Relaxed structures from a DFT study of interstitial H near the interface of amorphous Al2O3 on amorphous In3GaZn2O8

They can include metastable forms and reference structures, such as a clean host or a free molecule. Learned potentials proposed many of the starting structures, and made any amorphous part.

A periodic cell (Al52Ga10HIn30O158Zn20, charge +1), relaxed in r2SCAN:
271
Lattice="11 0 0 0 11 0 0 0 26.1985" pbc="T T T"
O 0.318 10.054 0.221
O 7.541 9.476 0.256
In 8.211 3.524 0.445
O 5.518 7.155 0.602
In 2.549 3.745 0.673
Zn 6.96 0.242 0.844
Zn 3.596 0.337 0.798
O 9.219 5.187 1.01
Ga 5.718 5.275 1.063
In 3.454 7.457 1.117
In 9.393 9.099 1.1
O 5.975 3.195 1.171
O 1.308 7.727 1.167
O 3.845 5.22 1.43
In 0.088 6.022 1.45
O 9.17 2.237 1.727
Zn 0.037 2.421 1.662
O 3.267 9.669 1.749
O 3.287 2.039 1.919
Zn 1.333 9.711 1.972
O 1.027 3.983 2.286
O 5.846 0.116 2.436
O 9.448 7.486 2.422
O 0.858 0.783 2.569
O 8.845 10.527 2.57
Zn 8.457 5.731 2.728
In 5.321 2.119 2.816
O 6.525 5.647 2.755
O 3.938 7.264 3.174
Zn 4.124 5.201 3.433
Ga 10.315 0.088 3.523
Ga 2.333 1.536 3.476
Zn 8.867 2.74 3.554
O 0.572 6.514 3.632
O 0.235 9.436 3.635
In 4.288 9.46 3.578
O 7.159 1.975 3.943
O 9.442 4.517 4.023
Ga 10.194 7.735 4.137
O 4.711 3.54 4.215
O 6.16 8.924 4.202
In 7.264 10.704 4.156
O 3.565 0.386 4.27
In 0.649 4.438 4.34
Zn 2.315 7.129 4.307
O 10.052 1.515 4.605
In 6.419 6.895 4.584
O 2.653 5.298 4.835
O 1.775 2.583 4.881
O 8.543 7.138 5.024
O 2.957 8.728 5.223
Zn 1.185 9.49 5.371
In 6.327 2.887 5.636
O 8.863 10.168 5.557
O 6.853 5.005 5.688
O 10.854 8.104 5.912
Zn 4.312 0.511 6.05
O 6.347 0.49 5.981
In 8.96 5.013 6.073
In 3.169 3.892 6.18
O 0.106 4.841 6.332
O 5.161 6.947 6.281
In 9.17 1.048 6.469
Zn 1.197 1.582 6.509
O 4.532 2.381 6.616
O 8.155 2.961 6.739
In 8.883 8.426 6.854
O 1.227 10.656 6.852
Zn 0.396 6.573 7.078
In 3.893 8.276 7.132
Zn 5.866 5.492 7.324
O 10.644 1.923 7.538
O 4.297 10.321 7.619
O 2.135 2.847 7.708
O 9.372 6.451 7.664
O 1.797 7.769 7.869
O 7.169 8.754 7.997
In 6.427 10.771 8.001
O 4.184 4.728 8.083
Ga 0.948 9.48 8.207
O 8.358 0.552 8.365
In 4 2.571 8.7
In 7.787 2.777 8.836
O 10.19 9.186 8.799
O 5.95 1.724 8.902
O 6.848 4.83 8.914
In 0.403 3.041 9.063
Zn 8.649 5.614 9.255
O 4.367 8.062 9.254
O 9.467 3.861 9.66
Zn 2.325 7.514 9.806
O 1.817 9.679 9.833
In 6.575 8.19 9.926
In 3.948 10.143 9.87
O 3.243 1.116 10.011
In 9.291 0.069 10.138
In 4.869 5.198 10.057
O 6.068 10.232 10.207
O 1.877 3.728 10.35
Ga 10.189 8.064 10.339
O 10.835 1.393 10.406
O 8.532 7.221 10.411
Zn 1.467 0.448 10.644
O 0.57 6.925 10.607
O 4.659 3.252 10.725
O 7.97 1.664 10.848
Zn 5.983 1.655 10.911
O 3.242 6.307 11.054
O 6.04 6.513 11.153
Ga 3.014 2.707 11.534
O 9.887 9.529 11.522
In 9.29 2.946 11.768
In 1.473 5.305 11.789
O 3.731 9.548 12.005
Zn 7.903 6.387 12.126
O 2.097 1.255 12.314
O 10.883 4.022 12.349
In 4.5 7.505 12.28
O 7.956 4.505 12.493
O 5.299 1.242 12.666
O 6.268 8.591 12.656
Zn 5.543 10.364 12.734
O 2.878 4.035 12.827
O 9.995 1.411 13.283
Ga 9.927 8.98 13.298
O 8.719 7.566 13.506
Ga 0.814 1.415 13.567
In 2.459 9.493 13.646
O 0.62 8.4 13.776
O 0.96 5.67 14.004
O 3.419 7.562 13.999
Al 10.992 4.236 14.066
Ga 5.857 2.078 14.175
O 5.672 3.926 14.151
Al 7.523 4.216 14.174
Zn 3.857 4.543 14.279
O 7.662 2.439 14.493
In 7.135 8.524 14.561
O 6.367 10.473 14.64
O 1.31 10.97 14.601
O 0.925 2.873 14.683
O 9.407 9.936 14.832
O 9.452 4.536 14.856
Al 0.748 7.079 14.954
In 9.119 1.104 15.185
O 7.258 5.729 15.235
O 3.061 9.408 15.733
Al 8.94 5.924 15.825
Al 3.639 7.66 15.835
O 5.179 1.569 15.889
O 4.036 5.77 15.852
O 10.186 7.208 15.882
O 5.62 7.679 15.924
Al 6.097 0.073 16.242
O 1.927 6.904 16.232
O 3.001 3.514 16.296
Al 5.77 5.851 16.291
Al 9.763 8.939 16.301
Al 1.797 10.525 16.288
Al 1.284 2.66 16.401
O 8.064 8.518 16.635
O 10.318 2.14 16.675
Al 2.407 5.211 16.669
O 7.747 0.538 16.781
O 1.976 1.151 16.94
O 0.696 4.352 16.944
Al 4.529 2.851 16.959
O 0.272 9.703 16.961
O 5.739 4.178 17.098
O 8.761 4.918 17.341
Al 10.065 3.728 17.37
O 5.487 9.845 17.355
Al 6.518 8.273 17.48
O 6.633 6.374 17.926
O 3.889 7.765 17.873
Al 7.16 4.519 18.116
O 2.578 10.257 18.242
Al 4.095 9.43 18.349
Al 7.797 1.044 18.435
O 2.622 5.312 18.441
O 4.179 2.032 18.478
O 7.372 2.75 18.549
Al 0.831 9.613 18.699
Al 2.472 1.144 18.759
O 1.367 2.643 18.886
Al 2.755 6.981 18.959
O 9.951 3.417 19.138
O 1.322 7.957 19.133
O 6.36 0.423 19.228
Al 1.319 4.4 19.246
O 6.789 8.516 19.251
O 10.174 9.069 19.325
O 9.272 0.806 19.367
O 0.059 5.638 19.437
Al 10.795 1.867 19.545
H 7.242 2.859 19.516
O 0.768 0.251 19.55
Al 7.205 6.802 19.698
O 7.465 4.828 19.887
O 8.954 6.771 19.933
Al 10.688 7.385 19.882
Al 5.029 1.509 20.001
Al 9.422 4.987 19.987
O 4.486 9.356 20.165
Al 9.443 10.298 20.305
O 3.299 0.895 20.438
Al 6.324 9.937 20.357
O 3.397 6.779 20.59
O 5.898 6.415 20.881
O 5.952 2.83 20.953
O 1.887 4.322 20.989
O 7.932 10.185 21.105
O 0.374 1.937 21.288
Al 4.789 7.778 21.327
O 5.507 0.38 21.447
Al 6.097 4.665 21.364
Al 0.911 0.219 21.477
O 2.013 9.828 21.535
Al 3.739 10.476 21.522
O 0.145 7.385 21.605
O 9.825 4.622 21.656
Al 2.953 5.536 21.75
O 10.376 10.424 21.764
O 6.13 8.794 21.99
Al 1.329 3.09 22.143
O 4.362 4.559 22.236
Al 6.487 1.662 22.35
Al 1.655 8.173 22.409
Al 0.087 5.763 22.574
O 3.577 8.313 22.593
O 8.143 2.301 22.718
Al 7.511 9.581 22.709
O 7.155 4.873 22.847
O 1.862 6.327 22.876
O 2.725 2.413 23.037
Al 8.79 4.117 23.016
O 3.921 10.903 23.334
O 0.978 0.432 23.438
O 0.607 4.064 23.373
Al 4.111 3.386 23.549
O 8.943 8.908 23.502
Al 10.412 10.02 23.464
O 6.98 0.089 23.587
O 5.554 2.383 23.706
O 9.755 5.891 23.772
Al 2.604 0.858 23.917
O 0.695 8.809 23.868
O 4.949 6.453 24.023
Al 4.093 7.923 24.227
Al 8.539 1.546 24.302
Al 6.489 5.773 24.251
Al 9.191 7.382 24.448
Al 5.364 10.808 24.378
O 9.802 0.336 24.601
O 9.312 3.363 24.63
O 5.344 9.1 24.829
O 7.492 7.122 24.855
Al 0.039 3.849 25.013
O 3.973 3.385 25.322
Al 0.492 0.605 25.413
O 2.768 8.05 25.357
O 2.305 0.608 25.589
Al 5.653 2.582 25.62
O 6.535 4.607 25.581
Al 0.974 8.399 25.639
O 7.429 1.79 25.676
O 10.222 7.758 25.815
O 5.151 0.769 25.853
O 0.427 2.331 25.893
Al 6.503 8.223 25.851
O 0.994 4.962 25.988

A periodic cell (Al52Ga10HIn30O158Zn20, charge +1), relaxed in r2SCAN:
271
Lattice="11 0 0 0 11 0 0 0 26.1985" pbc="T T T"
O 0.301 10.066 0.211
O 7.525 9.505 0.251
In 8.195 3.536 0.457
O 5.502 7.174 0.604
In 2.532 3.752 0.699
Zn 3.583 0.345 0.778
Zn 6.945 0.272 0.826
O 9.204 5.193 1.025
Ga 5.706 5.294 1.082
In 3.433 7.465 1.108
In 9.377 9.106 1.089
O 5.963 3.189 1.172
O 1.288 7.74 1.152
O 3.834 5.228 1.44
In 0.072 6.031 1.439
Zn 0.021 2.404 1.649
O 9.152 2.227 1.718
O 3.255 9.678 1.738
O 3.272 2.031 1.923
Zn 1.319 9.719 1.965
O 1.007 3.971 2.28
O 5.844 0.119 2.426
O 9.444 7.494 2.416
O 0.846 0.78 2.574
O 8.845 10.517 2.583
Zn 8.452 5.737 2.746
In 5.311 2.117 2.819
O 6.516 5.658 2.766
O 3.91 7.272 3.167
Zn 4.118 5.207 3.447
Ga 10.31 0.077 3.54
Ga 2.324 1.527 3.484
Zn 8.86 2.725 3.553
O 0.563 6.507 3.621
O 0.242 9.432 3.645
In 4.272 9.453 3.574
O 7.149 1.969 3.95
O 9.433 4.504 4.026
Ga 10.193 7.736 4.133
O 4.706 3.539 4.218
O 6.146 8.924 4.205
In 7.257 10.7 4.157
O 3.558 0.377 4.275
In 0.641 4.432 4.334
Zn 2.3 7.127 4.312
O 10.039 1.506 4.615
In 6.421 6.897 4.6
O 2.644 5.293 4.84
O 1.765 2.576 4.89
O 8.544 7.132 5.021
O 2.948 8.721 5.235
Zn 1.18 9.489 5.39
In 6.316 2.881 5.643
O 8.857 10.161 5.569
O 6.855 4.998 5.692
O 10.854 8.091 5.912
O 6.349 0.481 5.994
Zn 4.315 0.492 6.054
In 8.96 4.991 6.08
In 3.148 3.887 6.197
O 0.106 4.838 6.324
O 5.151 6.925 6.282
In 9.16 1.039 6.486
Zn 1.18 1.587 6.528
O 4.516 2.367 6.614
O 8.136 2.949 6.757
In 8.888 8.413 6.862
O 1.193 10.656 6.874
Zn 0.393 6.562 7.083
In 3.885 8.253 7.138
Zn 5.866 5.477 7.33
O 10.618 1.971 7.531
O 4.3 10.297 7.622
O 2.125 2.839 7.736
O 9.367 6.429 7.669
O 1.79 7.756 7.883
O 7.168 8.733 7.997
In 6.435 10.751 8.01
O 4.176 4.71 8.078
Ga 0.937 9.467 8.224
O 8.363 0.542 8.395
In 4 2.539 8.699
O 10.18 9.152 8.798
O 5.954 1.704 8.913
In 7.79 2.767 8.86
O 6.836 4.815 8.923
In 0.384 3.022 9.098
Zn 8.643 5.594 9.262
O 4.376 8.026 9.252
O 9.451 3.85 9.723
Zn 2.288 7.499 9.829
O 1.814 9.65 9.85
In 6.565 8.154 9.924
In 3.95 10.11 9.868
O 3.249 1.082 10.003
In 4.824 5.196 10.052
In 9.274 0.067 10.183
O 6.074 10.2 10.217
Ga 10.164 8.04 10.34
O 10.847 1.356 10.408
O 1.828 3.727 10.4
O 8.508 7.193 10.424
O 0.537 6.896 10.628
Zn 1.484 0.433 10.661
O 4.638 3.241 10.716
Zn 5.967 1.641 10.914
O 7.963 1.672 10.889
O 3.21 6.3 11.066
O 6.024 6.473 11.165
O 9.859 9.5 11.526
Ga 3.005 2.726 11.553
In 1.437 5.297 11.849
In 9.264 2.946 11.857
O 3.748 9.514 11.997
Zn 7.882 6.375 12.15
O 2.118 1.262 12.323
In 4.498 7.461 12.3
O 10.835 4.038 12.471
O 5.306 1.209 12.665
O 7.998 4.533 12.661
O 6.275 8.549 12.67
Zn 5.55 10.327 12.71
O 2.902 4.059 12.833
O 10.034 1.401 13.302
Ga 9.947 8.933 13.294
O 8.727 7.527 13.525
Ga 0.853 1.422 13.6
In 2.483 9.481 13.637
O 0.653 8.369 13.723
O 3.417 7.546 14.012
O 0.971 5.647 14.065
Ga 5.889 1.997 14.186
O 5.646 3.852 14.234
Al 0.011 4.21 14.196
Al 7.443 4.172 14.281
Zn 3.813 4.443 14.373
O 7.697 2.394 14.469
In 7.171 8.544 14.558
O 6.343 10.465 14.644
O 1.315 10.932 14.582
O 0.992 2.858 14.732
O 9.405 9.902 14.806
Al 0.791 7.096 14.953
In 9.17 1.07 15.201
O 9.572 4.423 15.227
O 7.312 5.626 15.402
O 3.092 9.396 15.733
Al 3.65 7.646 15.847
O 5.255 1.566 15.927
O 4.056 5.778 15.884
O 10.244 7.261 15.858
O 5.653 7.672 15.941
Al 9.008 5.985 15.961
O 1.943 6.914 16.249
Al 6.148 0.061 16.267
O 3.04 3.535 16.266
Al 9.782 8.959 16.301
Al 1.835 10.524 16.267
Al 5.762 5.861 16.388
Al 1.284 2.627 16.49
O 8.1 8.435 16.618
O 10.454 2.028 16.682
Al 2.398 5.206 16.681
O 7.843 0.36 16.762
O 2.136 1.139 16.86
Al 4.56 2.874 16.937
O 0.292 9.732 16.939
O 0.703 4.318 17.017
Al 9.836 3.631 17.219
O 5.743 4.192 17.203
O 5.499 9.862 17.385
Al 6.542 8.301 17.457
O 8.946 5.22 17.57
O 8.08 2.901 17.665
O 3.879 7.757 17.875
Al 7.322 4.482 17.971
O 6.643 6.388 18.009
O 2.583 10.27 18.239
Al 7.932 1.262 18.267
Al 4.081 9.42 18.331
O 2.57 5.311 18.441
O 4.222 2.082 18.455
Al 2.578 1.156 18.691
Al 0.821 9.634 18.677
O 1.456 2.574 18.779
Al 2.701 6.976 18.937
Al 1.117 4.374 19.038
O 6.479 0.703 19.143
O 10.234 3.511 19.089
O 1.32 8.022 19.176
O 6.81 8.626 19.215
O 9.301 0.927 19.337
O 10.11 9.098 19.266
O 0.069 5.786 19.431
Al 10.883 1.869 19.472
O 0.735 0.212 19.555
Al 7.172 6.958 19.689
O 7.624 4.459 19.794
Al 9.498 5.019 19.869
Al 10.633 7.456 19.89
Al 5.069 1.617 19.967
O 8.861 6.74 19.988
H 7.425 3.561 20.123
O 4.516 9.41 20.132
Al 9.45 10.394 20.241
Al 6.35 10.086 20.258
O 3.338 0.938 20.389
O 3.423 6.79 20.548
O 5.931 6.365 20.832
O 1.792 4.329 20.892
O 5.916 2.941 20.989
O 7.934 10.259 21.052
O 0.391 1.938 21.24
Al 4.787 7.799 21.302
O 5.547 0.444 21.359
Al 0.893 0.226 21.451
Al 5.899 4.71 21.545
O 2.035 9.871 21.538
Al 3.75 10.534 21.461
O 9.8 4.654 21.591
Al 2.841 5.543 21.64
O 0.068 7.476 21.612
O 10.357 10.433 21.733
O 6.151 8.785 21.938
Al 1.294 3.127 22.087
O 4.229 4.604 22.274
Al 6.478 1.697 22.366
Al 1.63 8.21 22.387
Al 0.031 5.803 22.502
O 3.571 8.301 22.574
Al 7.501 9.622 22.644
O 8.126 2.354 22.711
O 1.799 6.356 22.792
O 7.109 4.904 22.876
O 2.674 2.428 23.026
Al 8.79 4.198 22.993
O 0.573 4.092 23.337
O 3.939 10.947 23.272
O 0.946 0.436 23.424
Al 10.391 10.049 23.436
O 6.925 0.113 23.531
O 8.913 8.948 23.479
Al 4.029 3.406 23.581
O 5.515 2.45 23.691
O 9.686 5.919 23.707
Al 2.583 0.85 23.871
O 0.678 8.838 23.857
O 4.954 6.457 24.027
Al 4.077 7.918 24.209
Al 8.572 1.631 24.295
Al 6.493 5.804 24.301
Al 9.17 7.42 24.414
Al 5.347 10.81 24.36
O 9.784 0.369 24.583
O 9.312 3.405 24.619
O 5.313 9.109 24.823
O 7.488 7.155 24.878
Al 0.052 3.848 24.989
O 3.942 3.393 25.346
O 2.747 8.037 25.337
Al 0.487 0.606 25.387
O 2.306 0.588 25.548
O 7.418 1.823 25.643
Al 5.636 2.599 25.613
O 6.527 4.632 25.613
Al 0.956 8.411 25.621
O 5.143 0.782 25.83
O 10.205 7.768 25.786
O 0.428 2.33 25.877
Al 6.481 8.253 25.856
O 0.984 4.965 25.981

A periodic cell (Al52Ga10HIn30O158Zn20, charge -1), relaxed in r2SCAN:
271
Lattice="11 0 0 0 11 0 0 0 26.1985" pbc="T T T"
O 0.31 10.062 0.212
O 7.523 9.465 0.255
In 8.246 3.519 0.371
In 2.54 3.755 0.639
O 5.547 7.168 0.658
Zn 6.903 0.224 0.815
Zn 3.561 0.341 0.767
O 9.204 5.186 1.027
Ga 5.723 5.271 1.054
In 3.462 7.458 1.104
In 9.382 9.104 1.075
O 5.947 3.191 1.159
O 1.304 7.73 1.16
O 3.841 5.223 1.423
In 0.07 6.033 1.402
Zn 0.038 2.424 1.614
O 9.169 2.253 1.715
O 3.255 9.679 1.745
O 3.274 2.035 1.917
Zn 1.319 9.706 1.959
O 1.024 3.987 2.265
O 9.431 7.498 2.42
O 5.839 0.104 2.452
O 0.849 0.798 2.566
O 8.845 10.514 2.583
Zn 8.445 5.726 2.731
In 5.319 2.118 2.802
O 6.509 5.627 2.775
O 3.923 7.271 3.171
Zn 4.124 5.19 3.425
Ga 10.318 0.099 3.51
Ga 2.325 1.544 3.479
Zn 8.855 2.733 3.537
O 0.56 6.518 3.62
O 0.239 9.446 3.645
In 4.277 9.461 3.572
O 7.149 1.971 3.95
O 9.431 4.506 4.029
Ga 10.184 7.739 4.131
O 4.701 3.523 4.213
O 6.143 8.927 4.231
In 7.262 10.702 4.164
O 3.534 0.374 4.283
In 0.64 4.444 4.314
Zn 2.302 7.128 4.296
O 10.024 1.501 4.615
In 6.414 6.889 4.586
O 2.652 5.293 4.827
O 1.756 2.583 4.893
O 8.535 7.135 5.029
O 2.939 8.72 5.233
Zn 1.175 9.496 5.392
In 6.305 2.877 5.644
O 8.83 10.165 5.601
O 6.849 4.995 5.693
O 10.84 8.104 5.912
O 6.336 0.497 5.995
Zn 4.302 0.5 6.053
In 8.957 4.988 6.081
In 3.132 3.901 6.208
O 0.111 4.856 6.308
O 5.151 6.926 6.279
In 9.16 1.048 6.495
Zn 1.169 1.607 6.543
O 4.497 2.374 6.619
O 8.124 2.953 6.764
In 8.873 8.41 6.875
O 1.166 10.67 6.877
Zn 0.384 6.575 7.079
In 3.886 8.254 7.136
Zn 5.868 5.484 7.334
O 10.605 2.011 7.534
O 4.297 10.295 7.607
O 9.361 6.424 7.672
O 2.109 2.859 7.753
O 1.782 7.767 7.881
O 7.165 8.738 8.025
In 6.43 10.758 8.011
O 4.17 4.721 8.074
Ga 0.925 9.479 8.232
O 8.358 0.556 8.403
In 3.987 2.541 8.709
O 10.171 9.156 8.803
O 5.953 1.725 8.911
In 7.789 2.784 8.879
O 6.831 4.827 8.926
In 0.365 3.033 9.135
O 4.383 8.033 9.247
Zn 8.639 5.606 9.282
O 9.439 3.862 9.745
Zn 2.267 7.513 9.832
O 1.799 9.646 9.859
In 3.943 10.097 9.872
O 3.248 1.052 9.964
In 6.562 8.18 9.973
In 4.802 5.208 10.054
In 9.269 0.088 10.193
O 6.065 10.235 10.195
O 10.861 1.344 10.398
O 1.811 3.777 10.417
O 8.504 7.212 10.432
Ga 10.152 8.073 10.369
O 0.515 6.915 10.635
Zn 1.509 0.451 10.683
O 4.607 3.247 10.715
Zn 5.947 1.598 10.906
O 7.957 1.682 10.902
O 3.192 6.322 11.049
O 6.02 6.463 11.167
O 9.864 9.542 11.538
Ga 2.984 2.815 11.599
In 1.398 5.343 11.883
In 9.218 2.928 11.961
O 3.726 9.511 12.003
Zn 7.894 6.409 12.178
O 2.104 1.343 12.317
In 4.497 7.45 12.311
O 10.831 4.003 12.495
O 6.267 8.567 12.627
O 5.293 1.214 12.661
O 8.002 4.572 12.685
O 2.923 4.165 12.848
Zn 5.504 10.328 12.77
Ga 9.925 9.017 13.335
O 10.028 1.415 13.379
O 8.713 7.612 13.493
Ga 0.853 1.45 13.633
In 2.46 9.434 13.652
O 0.61 8.389 13.77
O 0.881 5.704 14.017
O 3.405 7.5 14.004
Ga 5.894 1.995 14.185
O 5.632 3.851 14.208
Al 0.01 4.221 14.226
Al 7.407 4.199 14.292
O 7.707 2.415 14.398
Zn 3.823 4.486 14.42
In 7.136 8.522 14.576
O 6.318 10.46 14.639
O 1.351 10.949 14.564
O 1.058 2.906 14.729
O 9.399 9.955 14.853
Al 0.722 7.099 14.995
In 9.138 1.135 15.331
O 9.615 4.433 15.313
O 7.328 5.662 15.37
O 3.073 9.371 15.707
O 5.258 1.56 15.91
O 4.085 5.775 15.94
O 10.185 7.252 15.918
Al 3.667 7.632 15.859
O 5.628 7.686 15.88
Al 8.959 5.95 16.102
O 1.935 6.882 16.221
Al 6.119 0.032 16.279
O 3.072 3.542 16.285
Al 9.746 8.978 16.338
Al 1.85 10.526 16.264
Al 5.819 5.856 16.444
Al 1.343 2.628 16.501
O 8.06 8.48 16.622
O 10.586 2.007 16.674
Al 2.421 5.207 16.717
O 7.773 0.366 16.815
O 2.206 1.136 16.837
Al 4.591 2.866 16.947
O 0.299 9.731 16.915
O 0.732 4.328 17.018
Al 9.892 3.627 17.186
O 5.805 4.162 17.168
O 8.284 2.8 17.368
O 5.443 9.821 17.357
Al 6.515 8.3 17.496
O 8.864 5.157 17.685
O 6.534 6.522 17.945
O 3.825 7.763 17.866
Al 7.287 4.034 18.172
O 2.577 10.264 18.233
Al 7.785 1.34 18.34
O 4.237 2.044 18.439
Al 4.073 9.406 18.372
O 2.564 5.31 18.469
Al 2.603 1.156 18.684
Al 0.809 9.636 18.655
O 1.459 2.567 18.76
H 6.704 2.621 18.93
Al 2.677 6.979 18.953
O 10.223 3.51 19.084
Al 1.095 4.374 19.059
O 6.416 0.443 19.165
O 1.297 8.027 19.162
O 10.104 9.126 19.231
O 9.242 0.951 19.346
O 6.801 8.562 19.264
Al 10.854 1.864 19.443
O 0.048 5.787 19.426
O 0.718 0.211 19.529
Al 7.168 6.787 19.628
O 7.453 4.74 19.845
Al 9.403 5.067 19.807
Al 5.149 1.576 19.925
Al 10.613 7.468 19.884
O 8.888 6.83 19.983
O 4.497 9.367 20.167
Al 9.424 10.404 20.222
Al 6.363 9.986 20.299
O 3.363 0.914 20.372
O 3.386 6.81 20.557
O 1.812 4.319 20.883
O 5.899 6.413 20.862
O 5.826 2.868 21.058
O 7.949 10.22 21.094
O 0.411 1.92 21.218
Al 6.114 4.665 21.304
Al 4.792 7.788 21.298
Al 0.907 0.207 21.405
O 5.554 0.394 21.415
Al 3.782 10.543 21.465
O 9.777 4.664 21.553
Al 2.895 5.516 21.639
O 0.097 7.476 21.602
O 2.059 9.868 21.553
O 10.373 10.42 21.709
O 6.123 8.8 22.014
Al 1.33 3.101 22.057
O 4.309 4.622 22.247
Al 6.448 1.712 22.322
Al 1.659 8.169 22.374
Al 0.039 5.774 22.454
O 3.571 8.251 22.599
O 8.121 2.287 22.694
Al 7.523 9.583 22.668
O 7.145 4.861 22.829
O 1.808 6.309 22.782
Al 8.79 4.095 22.927
O 2.713 2.413 23.001
O 0.565 4.037 23.295
O 3.94 10.918 23.302
O 0.946 0.43 23.435
Al 10.419 10.019 23.407
Al 4.095 3.404 23.51
O 8.948 8.911 23.483
O 7.005 0.084 23.612
O 5.537 2.384 23.726
O 9.772 5.898 23.729
Al 2.59 0.851 23.864
O 0.705 8.817 23.858
Al 6.513 5.755 24.237
O 4.965 6.44 24.154
Al 4.09 7.904 24.22
Al 8.458 1.459 24.253
Al 9.207 7.381 24.407
Al 5.366 10.799 24.359
O 9.776 0.315 24.575
O 9.291 3.379 24.59
O 7.514 7.112 24.85
O 5.322 9.099 24.844
Al 0.026 3.846 24.935
O 3.956 3.39 25.304
Al 0.475 0.605 25.352
O 2.764 8.04 25.358
O 2.298 0.61 25.548
Al 5.634 2.58 25.609
O 6.557 4.606 25.59
Al 0.971 8.405 25.617
O 7.416 1.779 25.672
O 10.222 7.748 25.804
Al 6.497 8.201 25.829
O 5.143 0.754 25.852
O 0.409 2.331 25.853
O 0.971 4.947 25.953
